Relaxed structures from a DFT study of the reaction Ge (second layer) + Si (top layer) → Ge (top layer) + Si (second layer) (direct exchange between the top two layers; the two bonded atoms swap places directly, with no adatom or vacancy to help) on H-covered Si(001)-2×1

They can include metastable forms and reference structures, such as a clean host or a free molecule. Learned potentials proposed many of the starting structures, and made any amorphous part.

A slab (GeH48Si111), relaxed in r2SCAN+rVV10 with the first 64 atoms held:
160
Lattice="15.3748 0 0 0 15.3748 0 0 0 22.5" pbc="T T F"
H 1.922 0.789 6
H 5.766 0.789 6
H 9.609 0.789 6
H 13.453 0.789 6
H 1.922 3.055 6
H 5.766 3.055 6
H 9.609 3.055 6
H 13.453 3.055 6
H 1.922 4.633 6
H 5.766 4.633 6
H 9.609 4.633 6
H 13.453 4.633 6
H 1.922 6.899 6
H 5.766 6.899 6
H 9.609 6.899 6
H 13.453 6.899 6
H 1.922 8.476 6
H 5.766 8.476 6
H 9.609 8.476 6
H 13.453 8.476 6
H 1.922 10.742 6
H 5.766 10.742 6
H 9.609 10.742 6
H 13.453 10.742 6
H 1.922 12.32 6
H 5.766 12.32 6
H 9.609 12.32 6
H 13.453 12.32 6
H 1.922 14.586 6
H 5.766 14.586 6
H 9.609 14.586 6
H 13.453 14.586 6
Si 1.922 1.922 6.968
Si 5.766 1.922 6.968
Si 9.609 1.922 6.968
Si 13.453 1.922 6.968
Si 1.922 5.766 6.968
Si 5.766 5.766 6.968
Si 9.609 5.766 6.968
Si 13.453 5.766 6.968
Si 1.922 9.609 6.968
Si 5.766 9.609 6.968
Si 9.609 9.609 6.968
Si 13.453 9.609 6.968
Si 1.922 13.453 6.968
Si 5.766 13.453 6.968
Si 9.609 13.453 6.968
Si 13.453 13.453 6.968
Si 0 1.922 8.327
Si 3.844 1.922 8.327
Si 7.687 1.922 8.327
Si 11.531 1.922 8.327
Si 0 5.766 8.327
Si 3.844 5.766 8.327
Si 7.687 5.766 8.327
Si 11.531 5.766 8.327
Si 0 9.609 8.327
Si 3.844 9.609 8.327
Si 7.687 9.609 8.327
Si 11.531 9.609 8.327
Si 0 13.453 8.327
Si 3.844 13.453 8.327
Si 7.687 13.453 8.327
Si 11.531 13.453 8.327
Si 3.876 0 9.684
Si 7.654 0 9.684
Si 11.565 0 9.683
Si 15.342 0 9.684
Si 3.876 3.843 9.683
Si 7.655 3.844 9.684
Si 11.565 3.843 9.684
Si 15.342 3.843 9.683
Si 3.877 7.687 9.685
Si 7.655 7.687 9.685
Si 11.562 7.687 9.686
Si 15.341 7.687 9.684
Si 3.876 11.531 9.683
Si 7.655 11.531 9.684
Si 11.565 11.531 9.684
Si 15.342 11.531 9.683
Si 1.922 0 10.958
Si 9.61 0 10.957
Si 1.922 3.843 10.958
Si 9.611 3.844 10.959
Si 1.922 7.687 10.958
Si 9.607 7.688 10.962
Si 1.922 11.531 10.958
Si 9.611 11.531 10.959
Si 5.765 0 11.125
Si 13.453 0 11.125
Si 5.765 3.843 11.124
Si 13.454 3.843 11.124
Si 5.767 7.687 11.127
Si 13.452 7.687 11.127
Si 5.765 11.532 11.125
Si 13.454 11.532 11.124
Si 1.922 1.922 12.274
Si 9.61 1.921 12.273
Si 1.921 5.765 12.274
Si 9.608 5.764 12.278
Si 1.921 9.609 12.274
Si 9.608 9.61 12.278
Si 1.922 13.453 12.274
Si 9.61 13.454 12.273
Si 5.765 1.921 12.527
Si 13.453 1.922 12.527
Si 5.763 5.763 12.527
Si 13.453 5.763 12.526
Si 5.763 9.612 12.527
Si 13.453 9.611 12.526
Si 5.765 13.454 12.527
Si 13.453 13.453 12.527
Si 0.109 1.922 13.767
Si 3.734 1.922 13.768
Si 7.797 1.917 13.765
Si 11.422 1.921 13.767
Si 7.793 5.744 13.765
Si 0.109 5.765 13.767
Si 3.733 5.765 13.768
Si 11.424 5.763 13.769
Si 0.109 9.61 13.767
Si 3.733 9.61 13.768
Si 7.793 9.631 13.765
Si 11.424 9.612 13.769
Si 0.109 13.453 13.767
Si 3.734 13.453 13.768
Si 7.797 13.458 13.765
Si 11.422 13.453 13.767
Si 0.718 0 14.987
Si 3.126 0 14.987
Si 8.406 0 14.987
Si 10.814 0 14.987
Si 0.717 3.844 14.987
Si 3.125 3.843 14.987
Si 8.404 3.832 14.989
Si 10.812 3.841 14.989
Si 0.717 7.687 14.986
Si 3.125 7.687 14.987
Ge 8.401 7.687 15.024
Si 10.847 7.688 14.994
Si 0.717 11.531 14.987
Si 3.126 11.532 14.988
Si 8.404 11.543 14.989
Si 10.812 11.534 14.989
H 0.182 0 16.381
H 3.661 0 16.381
H 7.869 -0.001 16.38
H 11.349 0.001 16.381
H 0.181 3.843 16.38
H 3.661 3.844 16.381
H 7.867 3.833 16.382
H 11.348 3.84 16.382
H 0.181 7.688 16.38
H 3.661 7.687 16.381
H 11.391 7.688 16.384
H 0.182 11.532 16.381
H 3.662 11.532 16.381
H 7.866 11.541 16.382
H 11.347 11.536 16.383
H 7.849 7.688 16.457

A slab (GeH48Si111), relaxed in r2SCAN+rVV10 with the first 64 atoms held:
160
Lattice="15.3748 0 0 0 15.3748 0 0 0 22.5" pbc="T T F"
H 1.922 0.789 6
H 5.766 0.789 6
H 9.609 0.789 6
H 13.453 0.789 6
H 1.922 3.055 6
H 5.766 3.055 6
H 9.609 3.055 6
H 13.453 3.055 6
H 1.922 4.633 6
H 5.766 4.633 6
H 9.609 4.633 6
H 13.453 4.633 6
H 1.922 6.899 6
H 5.766 6.899 6
H 9.609 6.899 6
H 13.453 6.899 6
H 1.922 8.476 6
H 5.766 8.476 6
H 9.609 8.476 6
H 13.453 8.476 6
H 1.922 10.742 6
H 5.766 10.742 6
H 9.609 10.742 6
H 13.453 10.742 6
H 1.922 12.32 6
H 5.766 12.32 6
H 9.609 12.32 6
H 13.453 12.32 6
H 1.922 14.586 6
H 5.766 14.586 6
H 9.609 14.586 6
H 13.453 14.586 6
Si 1.922 1.922 6.968
Si 5.766 1.922 6.968
Si 9.609 1.922 6.968
Si 13.453 1.922 6.968
Si 1.922 5.766 6.968
Si 5.766 5.766 6.968
Si 9.609 5.766 6.968
Si 13.453 5.766 6.968
Si 1.922 9.609 6.968
Si 5.766 9.609 6.968
Si 9.609 9.609 6.968
Si 13.453 9.609 6.968
Si 1.922 13.453 6.968
Si 5.766 13.453 6.968
Si 9.609 13.453 6.968
Si 13.453 13.453 6.968
Si 0 1.922 8.327
Si 3.844 1.922 8.327
Si 7.687 1.922 8.327
Si 11.531 1.922 8.327
Si 0 5.766 8.327
Si 3.844 5.766 8.327
Si 7.687 5.766 8.327
Si 11.531 5.766 8.327
Si 0 9.609 8.327
Si 3.844 9.609 8.327
Si 7.687 9.609 8.327
Si 11.531 9.609 8.327
Si 0 13.453 8.327
Si 3.844 13.453 8.327
Si 7.687 13.453 8.327
Si 11.531 13.453 8.327
Si 3.876 -0.001 9.683
Si 7.655 0 9.684
Si 11.565 0 9.684
Si 15.343 0 9.683
Si 3.877 3.844 9.685
Si 7.654 3.844 9.685
Si 11.562 3.844 9.686
Si 15.341 3.844 9.684
Si 3.876 7.688 9.683
Si 7.656 7.687 9.685
Si 11.565 7.688 9.683
Si 15.342 7.688 9.683
Si 3.876 11.531 9.684
Si 7.654 11.531 9.684
Si 11.565 11.531 9.683
Si 15.342 11.531 9.684
Si 1.922 0 10.958
Si 9.611 0 10.959
Si 1.921 3.844 10.958
Si 9.607 3.844 10.962
Si 1.922 7.688 10.958
Si 9.611 7.687 10.959
Si 1.922 11.531 10.958
Si 9.61 11.531 10.957
Si 5.765 -0.001 11.125
Si 13.454 -0.001 11.124
Si 5.766 3.844 11.127
Si 13.452 3.844 11.127
Si 5.765 7.689 11.125
Si 13.454 7.688 11.124
Si 5.765 11.531 11.125
Si 13.453 11.531 11.126
Si 1.921 1.922 12.274
Si 9.608 1.921 12.277
Si 1.921 5.766 12.274
Si 9.608 5.767 12.278
Si 1.922 9.609 12.274
Si 9.61 9.61 12.273
Si 1.922 13.453 12.274
Si 9.61 13.452 12.273
Si 5.763 1.92 12.527
Si 13.453 1.92 12.526
Si 5.763 5.768 12.527
Si 13.453 5.768 12.526
Si 5.765 9.61 12.527
Si 13.453 9.609 12.527
Si 5.765 13.452 12.527
Si 13.453 13.453 12.527
Si 0.109 1.921 13.767
Si 3.733 1.921 13.768
Si 7.793 1.9 13.765
Si 11.424 1.919 13.769
Si 0.109 5.766 13.767
Si 3.733 5.766 13.768
Si 7.793 5.787 13.765
Si 11.424 5.768 13.769
Si 0.109 9.609 13.767
Si 3.734 9.609 13.768
Si 7.797 9.615 13.765
Si 11.422 9.61 13.767
Si 7.797 13.447 13.765
Si 0.109 13.453 13.767
Si 3.734 13.453 13.768
Si 11.422 13.452 13.767
Si 0.717 0 14.987
Si 3.125 0 14.987
Si 0.716 3.844 14.986
Si 3.125 3.844 14.987
Ge 8.401 3.844 15.023
Si 10.847 3.844 14.994
Si 0.717 7.688 14.987
Si 3.125 7.688 14.987
Si 8.404 7.699 14.989
Si 10.812 7.69 14.989
Si 0.718 11.531 14.987
Si 3.126 11.531 14.987
Si 8.406 11.531 14.987
Si 10.814 11.531 14.987
Si 8.404 15.363 14.988
Si 10.812 15.372 14.989
H 0.182 -0.001 16.381
H 3.661 0 16.381
H 0.181 3.843 16.38
H 3.66 3.844 16.38
H 11.391 3.844 16.383
H 0.182 7.688 16.381
H 3.661 7.688 16.381
H 7.867 7.697 16.382
H 11.348 7.692 16.383
H 0.182 11.531 16.381
H 3.662 11.532 16.381
H 7.868 11.53 16.38
H 11.348 11.532 16.381
H 7.866 15.364 16.381
H 11.347 15.371 16.382
H 7.849 3.843 16.456
